Relaxed point defects in AgHg2AlSe4 (I-4)

Each is one defect in a periodic cell, named by the atoms that it adds and removes. Nearby atoms may have rearranged, and its site needn't be the most stable one. Unless it was free, the lattice is the bulk crystal's, which may come from another functional.

One Hg vacancy (Ag8Al8Hg15Se32), relaxed in r2SCAN+rVV10:
63
Lattice="-11.9076 0 0 0 -11.9076 0 17.8613 17.8613 11.9839" pbc="T T T"
Hg -8.931 -8.897 0.004
Ag 0 -5.954 0
Hg -2.976 -3.01 0.004
Ag -5.954 0 0
Ag 0 0 0.061
Se -4.374 -7.288 1.57
Se 1.551 -7.325 1.619
Se -7.533 -4.62 1.57
Se -1.551 -4.583 1.619
Se -4.353 -1.35 1.589
Se 1.587 -1.383 1.604
Se -7.555 1.35 1.589
Se -1.587 1.383 1.604
Al -2.953 -5.97 3.003
Al 2.953 -5.938 3.003
Hg -5.964 -2.969 3.012
Al -2.945 -0.021 3.035
Al 2.945 0.021 3.035
Hg -5.944 2.969 3.012
Hg -0.156 -2.841 3.166
Hg 0.156 2.841 3.166
Se -4.293 -4.549 4.43
Se 1.62 -4.511 4.413
Se 4.317 -1.405 4.44
Se -4.317 1.405 4.44
Se -1.62 4.511 4.413
Se 4.293 4.549 4.43
Se -1.481 -1.107 4.565
Se 1.481 1.107 4.565
Ag -2.87 -2.857 5.87
Ag 2.87 2.857 5.87
Hg 5.954 0 6.024
Hg 0 5.954 5.96
Hg 5.954 5.954 5.992
Ag 9.05 2.87 6.114
Ag 2.857 9.038 6.114
Se 10.801 1.481 7.419
Se 1.107 10.426 7.419
Se 1.405 4.317 7.544
Se 10.503 7.591 7.544
Se 4.511 1.62 7.571
Se 7.358 4.293 7.554
Se 4.549 7.615 7.554
Se 7.396 10.287 7.571
Hg 2.841 11.752 8.818
Hg 9.066 12.063 8.818
Al 11.886 2.945 8.949
Al 11.929 8.963 8.949
Al 5.938 2.953 8.981
Hg 2.969 5.944 8.972
Hg 8.938 5.964 8.972
Al 5.97 8.955 8.981
Se 4.62 4.374 10.414
Se 10.557 4.353 10.395
Se 7.288 7.533 10.414
Se 13.258 7.555 10.395
Se 10.524 10.321 10.38
Se 4.583 10.357 10.364
Se 7.325 13.458 10.364
Se 13.291 13.494 10.38
Ag 11.908 11.908 11.922
Hg 14.918 8.931 11.98
Hg 8.897 14.884 11.98
